Relaxed structures: Pm-3m K3OI(100) on F-43m BP(100)

4 cells of K3OI(100) on 10 of BP(100), with [001] along [02-1]; the film is strained by −3.7% and −3.7% in the plane and +1.8% along its normal. The learned potential PET-MAD placed the film on the substrate, for up to three pairs of terminations. DFT then relaxed up to 6 Å on each side of the interface, with the rest of the substrate held and the rest of the film rigid, and the same atoms of each slab alone.

The interface (100 B, 16 I, 48 K, 16 O and 100 P atoms), relaxed in r2SCAN+rVV10:
280
Lattice="-3.201 9.6031 0 -9.6031 -3.201 0 0 0 60.48" pbc="T T F"
P -6.401 -1.608 7.901
P -9.602 1.593 7.901
P -3.2 1.593 7.901
P -6.401 4.794 7.901
P -3.2 7.995 7.901
B -7.53 -1.601 9.37
B -5.274 -1.599 9.373
B -10.731 1.6 9.37
B -8.474 1.602 9.373
B -4.329 1.6 9.37
B -2.072 1.602 9.373
B -11.676 4.803 9.373
B -7.53 4.801 9.37
B -5.274 4.803 9.373
B -4.329 8.002 9.37
P -8.001 0 10.348
P -4.801 0 10.35
P -1.599 0 10.348
P -11.202 3.201 10.348
P -8.002 3.201 10.35
P -4.8 3.201 10.348
P -1.599 3.201 10.35
P -11.203 6.402 10.35
P -8.001 6.402 10.348
P -4.801 6.402 10.35
B -9.602 -3.157 11.504
B -9.602 -0.045 11.505
B -6.401 0.044 11.504
B -3.2 -0.045 11.505
B -9.602 3.245 11.504
B -6.401 3.156 11.505
B -3.2 3.245 11.504
B -9.602 6.357 11.505
B -6.401 6.446 11.504
B -3.2 6.357 11.505
P -6.401 -1.601 12.616
P -9.602 1.6 12.616
P -3.2 1.6 12.616
P -6.401 4.801 12.616
P -3.2 8.002 12.616
P -9.603 -1.602 12.655
P -6.402 1.6 12.655
P -9.603 4.8 12.655
P -3.201 4.8 12.655
P -6.402 8.001 12.655
B -8.003 -1.6 13.767
B -4.802 -1.601 13.767
B -8.003 1.6 13.767
B -4.802 1.601 13.767
B -1.601 1.6 13.767
B -11.204 4.802 13.767
B -8.003 4.802 13.767
B -4.802 4.802 13.767
B -1.6 4.802 13.767
B -4.802 8.003 13.767
P -8.003 0 14.899
P -4.802 0 14.899
P -1.6 0 14.899
P -11.204 3.201 14.899
P -8.003 3.201 14.899
P -4.802 3.201 14.899
P -1.601 3.201 14.899
P -11.204 6.402 14.899
P -8.003 6.402 14.899
P -4.802 6.402 14.899
B -9.603 0 16.03
B -6.402 0 16.03
B -3.201 0 16.03
B 0 0 16.03
B -9.603 3.201 16.03
B -6.402 3.201 16.03
B -3.201 3.201 16.03
B -9.603 6.402 16.03
B -6.402 6.402 16.03
B -3.201 6.402 16.03
P -9.603 -1.6 17.162
P -6.402 -1.6 17.162
P -9.603 1.601 17.162
P -6.402 1.6 17.162
P -3.201 1.601 17.162
P -9.603 4.802 17.162
P -6.402 4.802 17.162
P -3.201 4.802 17.162
P -6.402 8.003 17.162
P -3.201 8.003 17.162
B -8.003 -1.6 18.294
B -4.802 -1.601 18.294
B -8.003 1.6 18.294
B -4.802 1.601 18.294
B -1.601 1.6 18.294
B -11.204 4.802 18.294
B -8.003 4.802 18.294
B -4.802 4.802 18.294
B -1.6 4.802 18.294
B -4.802 8.003 18.294
P -8.003 0 19.425
P -4.802 0 19.425
P -1.6 0 19.425
P -11.204 3.201 19.425
P -8.003 3.201 19.425
P -4.802 3.201 19.425
P -1.601 3.201 19.425
P -11.204 6.402 19.425
P -8.003 6.402 19.425
P -4.802 6.402 19.425
B -9.603 0 20.557
B -6.402 0 20.557
B -3.201 0 20.557
B 0 0 20.557
B -9.603 3.201 20.557
B -6.402 3.201 20.557
B -3.201 3.201 20.557
B -9.603 6.402 20.557
B -6.402 6.402 20.557
B -3.201 6.402 20.557
P -9.603 -1.6 21.689
P -6.402 -1.6 21.689
P -9.603 1.601 21.689
P -6.402 1.6 21.689
P -3.201 1.601 21.689
P -9.603 4.802 21.689
P -6.402 4.802 21.689
P -3.201 4.802 21.689
P -6.402 8.003 21.689
P -3.201 8.003 21.689
B -8.003 -1.6 22.821
B -4.802 -1.601 22.821
B -8.003 1.6 22.821
B -4.802 1.601 22.821
B -1.601 1.6 22.821
B -11.204 4.802 22.821
B -8.003 4.802 22.821
B -4.802 4.802 22.821
B -1.6 4.802 22.821
B -4.802 8.003 22.821
P -8.003 0 23.953
P -4.802 0 23.953
P -1.6 0 23.953
P -11.204 3.201 23.953
P -8.003 3.201 23.953
P -4.802 3.201 23.953
P -1.601 3.201 23.953
P -11.204 6.402 23.953
P -8.003 6.402 23.953
P -4.802 6.402 23.953
B -9.597 -3.188 25.089
B -9.606 -0.019 25.075
B -6.403 0.012 25.093
B -3.208 -0.013 25.091
B -9.604 3.213 25.073
B -6.395 3.193 25.084
B -3.211 3.21 25.087
B -9.605 6.393 25.09
B -6.395 6.418 25.084
B -3.193 6.392 25.086
P -6.412 -1.6 26.204
P -9.606 1.595 26.155
P -3.23 1.599 26.195
P -9.585 4.795 26.245
P -6.383 4.808 26.182
P -3.2 4.801 26.247
P -3.173 8.005 26.19
P -9.624 -1.598 26.259
P -6.407 1.609 26.254
P -6.39 8 26.261
B -11.136 1.572 27.315
B -8.077 1.616 27.321
B -7.923 4.795 27.336
B -7.978 -1.58 27.376
B -4.854 -1.618 27.366
B -4.777 1.602 27.395
B -1.702 1.589 27.364
B -11.215 4.793 27.37
B -4.843 4.829 27.371
B -4.703 8.015 27.355
P -4.808 -0.032 28.532
P -1.616 -0.01 28.532
P -8.018 0.066 28.505
P -11.185 3.134 28.479
P -7.996 3.197 28.489
P -4.806 3.246 28.542
P -1.616 3.196 28.502
P -11.206 6.413 28.526
P -7.981 6.364 28.511
P -4.786 6.448 28.536
B -9.611 -2.662 29.492
B -3.224 -0.647 29.492
B -9.6 -0.509 29.471
B -6.404 0.502 29.489
B -6.399 2.672 29.485
B -9.612 3.675 29.462
B -3.2 3.79 29.489
B -9.597 5.91 29.485
B -3.177 5.86 29.453
B -6.412 7.008 29.485
P -10.056 4.784 30.91
P -9.159 -1.574 30.955
P -6.069 1.579 30.987
P -3.051 4.864 31.076
P -6.816 7.968 31.059
K -2.705 1.547 31.947
K -6.71 4.61 32.023
O -4.182 5 32.114
K -9.392 1.929 32.19
K -3.78 7.95 32.228
O -1.607 0.149 33.808
O -8.145 3.413 33.812
K -9.219 5.815 33.867
K -8.92 -1.903 34.104
K -3.973 -0.851 34.107
K -6.775 1.205 34.092
O -6.46 -1.315 34.406
K -8.072 3.475 36.434
K -1.629 0.231 36.474
K -3.24 5.053 36.719
K -6.439 -1.368 36.828
I -9.653 0.291 36.764
I -4.775 1.863 36.817
I -11.274 5.043 36.751
I -6.422 6.607 36.787
K -8.835 -2.151 39.356
O -6.434 -1.351 39.356
K -4.034 -0.551 39.356
O -1.633 0.249 39.356
K -7.235 1.05 39.356
K -10.436 2.65 39.356
K -2.433 2.65 39.356
O -8.035 3.45 39.356
K -5.634 4.251 39.356
O -3.233 5.051 39.356
K -8.835 5.851 39.356
K -4.034 7.452 39.356
K -6.434 -1.351 42.032
I -9.636 0.249 42.032
K -1.633 0.249 42.032
I -4.834 1.85 42.032
K -8.035 3.45 42.032
I -11.236 5.051 42.032
K -3.233 5.051 42.032
I -6.434 6.651 42.032
K -8.835 -2.151 44.709
O -6.434 -1.351 44.709
K -4.034 -0.551 44.709
O -1.633 0.249 44.709
K -7.235 1.05 44.709
K -10.436 2.65 44.709
K -2.433 2.65 44.709
O -8.035 3.45 44.709
K -5.634 4.251 44.709
O -3.233 5.051 44.709
K -8.835 5.851 44.709
K -4.034 7.452 44.709
K -6.434 -1.351 47.386
I -9.636 0.249 47.386
K -1.633 0.249 47.386
I -4.834 1.85 47.386
K -8.035 3.45 47.386
I -11.236 5.051 47.386
K -3.233 5.051 47.386
I -6.434 6.651 47.386
K -8.827 -2.147 50.039
K -4.026 -0.547 50.039
K -7.244 1.045 50.033
K -2.443 2.646 50.033
K -10.428 2.654 50.039
K -5.626 4.255 50.039
K -8.845 5.847 50.033
K -4.043 7.447 50.033
O -6.424 -1.349 50.085
O -1.623 0.251 50.085
O -8.025 3.452 50.085
O -3.223 5.053 50.085
K -6.434 -1.356 52.667
I -9.639 0.245 52.656
K -1.633 0.244 52.667
I -4.837 1.845 52.656
K -8.035 3.446 52.667
I -11.24 5.046 52.656
K -3.233 5.046 52.667
I -6.438 6.647 52.656

The strained slab of Pm-3m K3OI(100) alone (16 I, 48 K and 16 O atoms), relaxed in r2SCAN+rVV10:
80
Lattice="-3.201 9.6031 0 -9.6031 -3.201 0 0 0 32" pbc="T T F"
K -8.864 -2.032 6.608
K -7.084 1.08 6.644
K -2.586 2.581 6.622
K -5.666 4.384 6.613
K -8.986 5.775 6.649
K -3.96 -0.729 6.666
K -10.363 2.472 6.674
K -3.889 7.482 6.68
O -6.419 -1.371 6.818
O -1.616 0.24 6.826
O -8.019 3.434 6.825
O -3.22 5.032 6.833
K -6.424 -1.375 9.432
I -9.613 0.226 9.376
K -1.611 0.24 9.432
I -4.812 1.823 9.377
K -8.011 3.428 9.435
I -11.221 5.026 9.377
K -3.226 5.014 9.437
I -6.418 6.626 9.377
K -8.816 -2.17 12.081
O -6.415 -1.37 12.081
K -4.014 -0.57 12.081
O -1.613 0.231 12.081
K -7.215 1.031 12.081
K -10.416 2.631 12.081
K -2.414 2.631 12.081
O -8.015 3.432 12.081
K -5.615 4.232 12.081
O -3.214 5.032 12.081
K -8.816 5.833 12.081
K -4.014 7.433 12.081
K -6.415 -1.37 14.758
I -9.616 0.231 14.758
K -1.613 0.231 14.758
I -4.814 1.831 14.758
K -8.015 3.432 14.758
I -11.216 5.032 14.758
K -3.214 5.032 14.758
I -6.415 6.633 14.758
K -8.816 -2.17 17.434
O -6.415 -1.37 17.434
K -4.014 -0.57 17.434
O -1.613 0.231 17.434
K -7.215 1.031 17.434
K -10.416 2.631 17.434
K -2.414 2.631 17.434
O -8.015 3.432 17.434
K -5.615 4.232 17.434
O -3.214 5.032 17.434
K -8.816 5.833 17.434
K -4.014 7.433 17.434
K -6.415 -1.37 20.111
I -9.616 0.231 20.111
K -1.613 0.231 20.111
I -4.814 1.831 20.111
K -8.015 3.432 20.111
I -11.216 5.032 20.111
K -3.214 5.032 20.111
I -6.415 6.633 20.111
K -8.808 -2.166 22.764
O -6.404 -1.368 22.811
K -4.006 -0.565 22.764
O -1.603 0.233 22.811
K -7.224 1.027 22.759
K -10.408 2.636 22.764
K -2.423 2.627 22.759
O -8.005 3.434 22.811
K -5.607 4.236 22.764
O -3.203 5.034 22.811
K -8.825 5.829 22.759
K -4.024 7.429 22.759
K -6.415 -1.375 25.392
I -9.62 0.226 25.381
K -1.613 0.226 25.392
I -4.818 1.827 25.381
K -8.015 3.427 25.392
I -11.22 5.028 25.381
K -3.213 5.028 25.392
I -6.418 6.628 25.381

The interface (100 B, 16 I, 48 K, 16 O and 100 P atoms), relaxed in r2SCAN+rVV10:
280
Lattice="-3.201 9.6031 0 -9.6031 -3.201 0 0 0 56" pbc="T T F"
B -6.408 -0.004 6.569
B -9.609 3.197 6.569
B -3.207 3.197 6.569
B -6.408 6.398 6.569
B -3.207 9.599 6.569
P -6.4 -1.749 6.847
P -9.604 -1.46 6.844
P -9.601 1.452 6.847
P -3.199 1.452 6.847
P -6.403 1.741 6.844
P -6.4 4.653 6.847
P -9.604 4.942 6.844
P -3.202 4.942 6.844
P -3.199 7.854 6.847
P -6.403 8.143 6.844
B -8.003 -1.602 8.04
B -4.799 -1.599 8.043
B -8 1.602 8.043
B -4.802 1.599 8.04
B -1.598 1.602 8.043
B -11.201 4.803 8.043
B -8.003 4.8 8.04
B -4.799 4.803 8.043
B -1.601 4.8 8.04
B -4.802 8.001 8.04
P -8.004 0 9.184
P -4.797 0 9.186
P -1.602 0 9.184
P -11.205 3.201 9.184
P -7.998 3.201 9.186
P -4.803 3.201 9.184
P -1.596 3.201 9.186
P -11.199 6.402 9.186
P -8.004 6.402 9.184
P -4.797 6.402 9.186
B -9.602 0.001 10.311
B -6.402 0 10.31
B -3.2 0.001 10.311
B 0 0 10.31
B -9.603 3.201 10.31
B -6.401 3.202 10.311
B -3.201 3.201 10.31
B -9.602 6.403 10.311
B -6.402 6.402 10.31
B -3.2 6.403 10.311
P -9.603 -1.6 11.441
P -6.402 -1.6 11.441
P -9.603 1.601 11.441
P -6.402 1.6 11.441
P -3.201 1.601 11.441
P -9.603 4.802 11.441
P -6.402 4.802 11.441
P -3.201 4.802 11.441
P -6.402 8.003 11.441
P -3.201 8.003 11.441
B -8.003 -1.6 12.573
B -4.802 -1.601 12.573
B -8.003 1.6 12.573
B -4.802 1.601 12.573
B -1.601 1.6 12.573
B -11.204 4.802 12.573
B -8.003 4.802 12.573
B -4.802 4.802 12.573
B -1.6 4.802 12.573
B -4.802 8.003 12.573
P -8.003 0 13.705
P -4.802 0 13.705
P -1.6 0 13.705
P -11.204 3.201 13.705
P -8.003 3.201 13.705
P -4.802 3.201 13.705
P -1.601 3.201 13.705
P -11.204 6.402 13.705
P -8.003 6.402 13.705
P -4.802 6.402 13.705
B -9.603 0 14.836
B -6.402 0 14.836
B -3.201 0 14.836
B 0 0 14.836
B -9.603 3.201 14.836
B -6.402 3.201 14.836
B -3.201 3.201 14.836
B -9.603 6.402 14.836
B -6.402 6.402 14.836
B -3.201 6.402 14.836
P -9.603 -1.6 15.968
P -6.402 -1.6 15.968
P -9.603 1.601 15.968
P -6.402 1.6 15.968
P -3.201 1.601 15.968
P -9.603 4.802 15.968
P -6.402 4.802 15.968
P -3.201 4.802 15.968
P -6.402 8.003 15.968
P -3.201 8.003 15.968
B -8.003 -1.6 17.1
B -4.802 -1.601 17.1
B -8.003 1.6 17.1
B -4.802 1.601 17.1
B -1.601 1.6 17.1
B -11.204 4.802 17.1
B -8.003 4.802 17.1
B -4.802 4.802 17.1
B -1.6 4.802 17.1
B -4.802 8.003 17.1
P -8.003 0 18.231
P -4.802 0 18.231
P -1.6 0 18.231
P -11.204 3.201 18.231
P -8.003 3.201 18.231
P -4.802 3.201 18.231
P -1.601 3.201 18.231
P -11.204 6.402 18.231
P -8.003 6.402 18.231
P -4.802 6.402 18.231
B -9.603 0 19.363
B -6.402 0 19.363
B -3.201 0 19.363
B 0 0 19.363
B -9.603 3.201 19.363
B -6.402 3.201 19.363
B -3.201 3.201 19.363
B -9.603 6.402 19.363
B -6.402 6.402 19.363
B -3.201 6.402 19.363
P -9.603 -1.6 20.495
P -6.402 -1.6 20.495
P -9.603 1.601 20.495
P -6.402 1.6 20.495
P -3.201 1.601 20.495
P -9.603 4.802 20.495
P -6.402 4.802 20.495
P -3.201 4.802 20.495
P -6.402 8.003 20.495
P -3.201 8.003 20.495
B -8.003 -1.6 21.627
B -4.802 -1.601 21.627
B -8.003 1.6 21.627
B -4.802 1.601 21.627
B -1.601 1.6 21.627
B -11.204 4.802 21.627
B -8.003 4.802 21.627
B -4.802 4.802 21.627
B -1.6 4.802 21.627
B -4.802 8.003 21.627
P -8.006 -0.002 22.76
P -4.803 -0.002 22.761
P -1.599 0 22.762
P -11.206 3.198 22.763
P -8.004 3.202 22.755
P -4.801 3.201 22.756
P -1.599 3.204 22.763
P -11.205 6.402 22.762
P -8.001 6.404 22.761
P -4.798 6.404 22.76
B -9.602 0.005 23.902
B -6.409 0.001 23.887
B -3.199 0.002 23.893
B 0 0 23.902
B -9.603 3.197 23.89
B -6.402 3.201 23.879
B -3.201 3.206 23.89
B -9.605 6.399 23.893
B -6.395 6.401 23.887
B -3.202 6.397 23.902
P -9.606 -1.599 25.04
P -6.408 -1.595 25.025
P -9.592 1.603 25.041
P -6.412 1.603 25.011
P -3.215 1.608 25.017
P -9.59 4.794 25.018
P -6.393 4.799 25.011
P -3.212 4.799 25.041
P -6.397 7.997 25.026
P -3.199 8.001 25.04
B -4.802 -1.601 26.142
B -4.825 1.632 26.129
B -7.979 4.77 26.129
B -7.999 -1.597 26.184
B -7.982 1.643 26.184
B -1.62 1.605 26.158
B -11.185 4.797 26.159
B -4.822 4.759 26.184
B -1.601 4.802 26.163
B -4.806 7.999 26.185
P -4.946 0.02 27.328
P -8.041 3.237 27.336
P -4.762 3.165 27.336
P -7.856 6.382 27.329
P -7.848 0.013 27.441
P -1.443 0.011 27.407
P -11.036 3.199 27.375
P -1.767 3.203 27.373
P -11.359 6.392 27.407
P -4.954 6.389 27.442
B -9.614 -0.002 27.531
B -3.201 0.039 27.549
B -9.602 6.367 27.549
B -3.189 6.405 27.534
B -6.402 3.2 28.429
O -6.402 3.197 29.737
K -9.021 2.324 30.211
K -3.781 4.058 30.217
K -5.616 0.618 30.416
K -7.195 5.771 30.418
K -7.258 -2.372 30.595
K -0.827 2.333 30.595
K -11.977 4.052 30.602
K -5.546 8.759 30.59
O -1.599 4.793 30.956
O -8.003 7.998 30.953
O -3.201 9.595 31.057
I -7.96 0.087 33.315
I -3.296 1.637 33.308
I -9.505 4.754 33.308
I -4.841 6.303 33.315
K -1.598 4.795 33.441
K -8 7.998 33.454
K -3.201 9.598 33.504
K -6.401 3.195 33.599
K -5.6 0.795 36.117
K -8.801 2.395 36.117
K -0.799 2.395 36.117
O -6.4 3.195 36.117
K -4 3.996 36.117
O -1.599 4.796 36.117
K -7.201 5.596 36.117
K -10.402 7.197 36.117
K -2.399 7.197 36.117
O -8.001 7.997 36.117
K -5.6 8.797 36.117
O -3.199 9.598 36.117
I -8.001 -0.006 38.794
I -3.199 1.595 38.794
K -6.4 3.195 38.794
I -9.601 4.796 38.794
K -1.599 4.796 38.794
I -4.8 6.396 38.794
K -8.001 7.997 38.794
K -3.199 9.598 38.794
K -5.6 0.795 41.47
K -8.801 2.395 41.47
K -0.799 2.395 41.47
O -6.4 3.195 41.47
K -4 3.996 41.47
O -1.599 4.796 41.47
K -7.201 5.596 41.47
K -10.402 7.197 41.47
K -2.399 7.197 41.47
O -8.001 7.997 41.47
K -5.6 8.797 41.47
O -3.199 9.598 41.47
I -8.001 -0.006 44.147
I -3.199 1.595 44.147
K -6.4 3.195 44.147
I -9.601 4.796 44.147
K -1.599 4.796 44.147
I -4.8 6.396 44.147
K -8.001 7.997 44.147
K -3.199 9.598 44.147
K -5.609 0.791 46.795
O -11.192 1.597 46.847
K -8.793 2.399 46.8
K -0.808 2.391 46.795
O -6.39 3.197 46.847
K -3.992 4 46.8
K -7.21 5.592 46.795
O -12.792 6.398 46.847
K -10.394 7.201 46.8
K -2.409 7.193 46.795
O -7.991 7.999 46.847
K -5.592 8.802 46.8
I -8.004 -0.01 49.417
I -3.203 1.591 49.417
K -6.4 3.191 49.428
I -9.605 4.792 49.417
K -1.598 4.791 49.428
I -4.803 6.392 49.417
K -8.001 7.992 49.428
K -3.199 9.593 49.428

The interface (100 B, 16 I, 48 K, 16 O and 100 P atoms), relaxed in r2SCAN+rVV10:
280
Lattice="-3.201 9.6031 0 -9.6031 -3.201 0 0 0 60.48" pbc="T T F"
P -6.401 -1.608 7.705
P -9.602 1.593 7.705
P -3.2 1.593 7.705
P -6.401 4.794 7.705
P -3.2 7.995 7.705
B -7.53 -1.601 9.175
B -5.274 -1.599 9.178
B -10.731 1.6 9.175
B -8.474 1.602 9.178
B -4.329 1.6 9.175
B -2.072 1.602 9.178
B -11.676 4.803 9.178
B -7.53 4.801 9.175
B -5.274 4.803 9.178
B -4.329 8.002 9.175
P -8.001 0 10.152
P -4.801 0 10.154
P -1.599 0 10.152
P -11.202 3.201 10.152
P -8.002 3.201 10.154
P -4.8 3.201 10.152
P -1.599 3.201 10.154
P -11.203 6.402 10.154
P -8.001 6.402 10.152
P -4.801 6.402 10.154
B -9.602 -3.157 11.308
B -9.602 -0.045 11.309
B -6.401 0.044 11.308
B -3.2 -0.045 11.309
B -9.602 3.245 11.308
B -6.401 3.156 11.309
B -3.2 3.245 11.308
B -9.602 6.357 11.309
B -6.401 6.446 11.308
B -3.2 6.357 11.309
P -6.401 -1.601 12.421
P -9.602 1.6 12.421
P -3.2 1.6 12.421
P -6.401 4.801 12.421
P -3.2 8.002 12.421
P -9.603 -1.602 12.459
P -6.402 1.6 12.459
P -9.603 4.8 12.459
P -3.201 4.8 12.459
P -6.402 8.001 12.459
B -8.003 -1.6 13.571
B -4.802 -1.601 13.571
B -8.003 1.6 13.571
B -4.802 1.601 13.571
B -1.601 1.6 13.571
B -11.204 4.802 13.571
B -8.003 4.802 13.571
B -4.802 4.802 13.571
B -1.6 4.802 13.571
B -4.802 8.003 13.571
P -8.003 0 14.703
P -4.802 0 14.703
P -1.6 0 14.703
P -11.204 3.201 14.703
P -8.003 3.201 14.703
P -4.802 3.201 14.703
P -1.601 3.201 14.703
P -11.204 6.402 14.703
P -8.003 6.402 14.703
P -4.802 6.402 14.703
B -9.603 0 15.835
B -6.402 0 15.835
B -3.201 0 15.835
B 0 0 15.835
B -9.603 3.201 15.835
B -6.402 3.201 15.835
B -3.201 3.201 15.835
B -9.603 6.402 15.835
B -6.402 6.402 15.835
B -3.201 6.402 15.835
P -9.603 -1.6 16.966
P -6.402 -1.6 16.966
P -9.603 1.601 16.966
P -6.402 1.6 16.966
P -3.201 1.601 16.966
P -9.603 4.802 16.966
P -6.402 4.802 16.966
P -3.201 4.802 16.966
P -6.402 8.003 16.966
P -3.201 8.003 16.966
B -8.003 -1.6 18.098
B -4.802 -1.601 18.098
B -8.003 1.6 18.098
B -4.802 1.601 18.098
B -1.601 1.6 18.098
B -11.204 4.802 18.098
B -8.003 4.802 18.098
B -4.802 4.802 18.098
B -1.6 4.802 18.098
B -4.802 8.003 18.098
P -8.003 0 19.23
P -4.802 0 19.23
P -1.6 0 19.23
P -11.204 3.201 19.23
P -8.003 3.201 19.23
P -4.802 3.201 19.23
P -1.601 3.201 19.23
P -11.204 6.402 19.23
P -8.003 6.402 19.23
P -4.802 6.402 19.23
B -9.603 0 20.362
B -6.402 0 20.362
B -3.201 0 20.362
B 0 0 20.362
B -9.603 3.201 20.362
B -6.402 3.201 20.362
B -3.201 3.201 20.362
B -9.603 6.402 20.362
B -6.402 6.402 20.362
B -3.201 6.402 20.362
P -9.603 -1.6 21.494
P -6.402 -1.6 21.494
P -9.603 1.601 21.494
P -6.402 1.6 21.494
P -3.201 1.601 21.494
P -9.603 4.802 21.494
P -6.402 4.802 21.494
P -3.201 4.802 21.494
P -6.402 8.003 21.494
P -3.201 8.003 21.494
B -8.003 -1.6 22.625
B -4.802 -1.601 22.625
B -8.003 1.6 22.625
B -4.802 1.601 22.625
B -1.601 1.6 22.625
B -11.204 4.802 22.625
B -8.003 4.802 22.625
B -4.802 4.802 22.625
B -1.6 4.802 22.625
B -4.802 8.003 22.625
P -8.003 0 23.757
P -4.802 0 23.757
P -1.6 0 23.757
P -11.204 3.201 23.757
P -8.003 3.201 23.757
P -4.802 3.201 23.757
P -1.601 3.201 23.757
P -11.204 6.402 23.757
P -8.003 6.402 23.757
P -4.802 6.402 23.757
B -9.605 -3.189 24.903
B -9.604 -0.006 24.876
B -6.404 0.011 24.88
B -3.201 -0.008 24.899
B -9.602 3.22 24.883
B -6.395 3.186 24.895
B -3.204 3.203 24.896
B -9.606 6.385 24.883
B -6.395 6.404 24.89
B -3.203 6.402 24.897
P -9.61 -1.585 26.048
P -6.411 -1.605 25.961
P -9.603 1.608 25.962
P -3.204 1.596 26.034
P -6.378 4.793 26.006
P -3.201 4.802 26.033
P -6.407 7.993 26.042
P -3.205 8.009 26.035
P -6.406 1.591 26.057
P -9.598 4.803 26.069
B -7.953 -1.574 27.122
B -11.154 1.616 27.094
B -8.073 1.608 27.142
B -8.072 7.965 27.116
B -4.777 1.558 27.198
B -1.631 1.631 27.197
B -11.24 4.816 27.217
B -7.925 4.792 27.168
B -4.811 4.787 27.175
B -4.789 8.011 27.182
P -4.82 -0.107 28.314
P -8.01 0.011 28.287
P -1.611 0.015 28.349
P -11.203 3.137 28.312
P -8.004 3.191 28.322
P -4.8 3.176 28.341
P -1.599 3.296 28.303
P -8.004 6.399 28.306
P -4.805 6.398 28.332
P -11.201 6.492 28.33
B -9.609 -2.708 29.335
B -3.212 -0.498 29.325
B -9.618 -0.41 29.288
B -6.402 0.425 29.291
B -6.408 2.707 29.326
B -9.616 3.624 29.312
B -3.203 3.678 29.323
B -3.2 5.929 29.321
B -9.612 5.982 29.312
B -6.415 6.874 29.314
P -10.073 -1.539 30.709
P -5.961 1.553 30.718
P -10.151 4.803 30.654
P -3.7 4.808 30.715
P -5.916 7.982 30.721
K -3.216 1.599 32.596
K -8.029 0.017 33.259
K -4.813 6.42 33.588
I -4.857 -1.57 33.85
K -9.626 4.818 33.825
I -1.598 4.794 33.846
I -6.451 3.254 33.97
I -3.206 9.592 33.978
K -2.458 -0.755 36.308
K -5.612 0.826 36.29
K -0.85 2.406 36.295
K -4.002 3.984 36.306
K -7.237 -2.359 36.402
K -8.827 2.389 36.4
K -7.224 5.639 36.433
K -2.435 7.197 36.431
O -9.631 4.816 36.516
O -4.829 6.416 36.479
O -8.032 0.016 36.552
O -3.232 1.614 36.678
I -4.831 -1.586 39.159
K -8.032 0.014 39.159
I -0.029 0.014 39.159
K -3.23 1.615 39.159
I -6.431 3.216 39.159
K -9.632 4.816 39.159
I -1.63 4.816 39.159
K -4.831 6.417 39.159
K -7.231 -2.386 41.836
K -2.43 -0.786 41.836
O -8.032 0.014 41.836
K -5.631 0.815 41.836
O -3.23 1.615 41.836
K -8.832 2.415 41.836
K -0.829 2.415 41.836
K -4.03 4.016 41.836
O -9.632 4.816 41.836
K -7.231 5.616 41.836
O -4.831 6.417 41.836
K -2.43 7.217 41.836
I -4.831 -1.586 44.512
K -8.032 0.014 44.512
I -0.029 0.014 44.512
K -3.23 1.615 44.512
I -6.431 3.216 44.512
K -9.632 4.816 44.512
I -1.63 4.816 44.512
K -4.831 6.417 44.512
K -7.231 -2.386 47.188
K -2.43 -0.786 47.188
O -8.032 0.014 47.188
K -5.631 0.815 47.188
O -3.23 1.615 47.188
K -8.832 2.415 47.188
K -0.829 2.415 47.188
K -4.03 4.016 47.188
O -9.632 4.816 47.188
K -7.231 5.616 47.188
O -4.831 6.417 47.188
K -2.43 7.217 47.188
K -8.038 0.009 49.837
K -3.236 1.609 49.837
K -9.638 4.81 49.837
K -4.837 6.411 49.837
I -4.831 -1.592 49.911
I -0.029 0.008 49.911
I -6.431 3.209 49.911
I -1.63 4.81 49.911
O -8.034 0.009 52.436
O -3.233 1.61 52.436
O -9.635 4.811 52.436
O -4.833 6.411 52.436
K -7.239 -2.39 52.616
K -2.438 -0.789 52.616
K -5.628 0.81 52.62
K -8.84 2.412 52.616
K -0.827 2.41 52.62
K -4.038 4.013 52.616
K -7.229 5.611 52.62
K -2.428 7.212 52.62

The strained slab of Pm-3m K3OI(100) alone (16 I, 48 K and 16 O atoms), relaxed in r2SCAN+rVV10:
80
Lattice="-3.201 9.6031 0 -9.6031 -3.201 0 0 0 32" pbc="T T F"
I -4.837 -1.594 6.624
I -0.035 0.006 6.625
I -6.437 3.209 6.623
I -1.635 4.808 6.623
K -8.037 0.005 6.659
K -3.236 1.607 6.66
K -9.639 4.808 6.66
K -4.837 6.408 6.659
K -7.247 -2.396 9.246
K -2.435 -0.791 9.248
O -8.036 0.008 9.217
K -5.634 0.804 9.246
O -3.235 1.609 9.217
K -8.832 2.411 9.244
K -0.836 2.414 9.246
K -4.044 4.008 9.243
O -9.637 4.81 9.218
K -7.24 5.619 9.245
O -4.836 6.411 9.217
K -2.432 7.201 9.246
I -4.836 -1.589 11.905
K -8.037 0.011 11.905
I -0.035 0.011 11.905
K -3.236 1.611 11.905
I -6.437 3.212 11.905
K -9.638 4.813 11.905
I -1.635 4.813 11.905
K -4.836 6.413 11.905
K -7.237 -2.39 14.582
K -2.435 -0.789 14.582
O -8.037 0.011 14.582
K -5.636 0.811 14.582
O -3.236 1.611 14.582
K -8.838 2.412 14.582
K -0.835 2.412 14.582
K -4.036 4.012 14.582
O -9.638 4.813 14.582
K -7.237 5.613 14.582
O -4.836 6.413 14.582
K -2.436 7.213 14.582
I -4.836 -1.589 17.258
K -8.037 0.011 17.258
I -0.035 0.011 17.258
K -3.236 1.611 17.258
I -6.437 3.212 17.258
K -9.638 4.813 17.258
I -1.635 4.813 17.258
K -4.836 6.413 17.258
K -7.237 -2.39 19.935
K -2.435 -0.789 19.935
O -8.037 0.011 19.935
K -5.636 0.811 19.935
O -3.236 1.611 19.935
K -8.838 2.412 19.935
K -0.835 2.412 19.935
K -4.036 4.012 19.935
O -9.638 4.813 19.935
K -7.237 5.613 19.935
O -4.836 6.413 19.935
K -2.436 7.213 19.935
K -8.043 0.005 22.583
K -3.242 1.606 22.583
K -9.644 4.807 22.583
K -4.842 6.407 22.583
I -4.837 -1.596 22.657
I -0.035 0.005 22.657
I -6.437 3.206 22.657
I -1.635 4.806 22.657
O -8.04 0.006 25.182
O -3.238 1.606 25.182
O -9.64 4.807 25.182
O -4.839 6.408 25.182
K -7.245 -2.393 25.362
K -2.443 -0.792 25.362
K -5.634 0.806 25.366
K -8.845 2.409 25.362
K -0.833 2.407 25.366
K -4.044 4.009 25.362
K -7.235 5.608 25.366
K -2.433 7.208 25.366
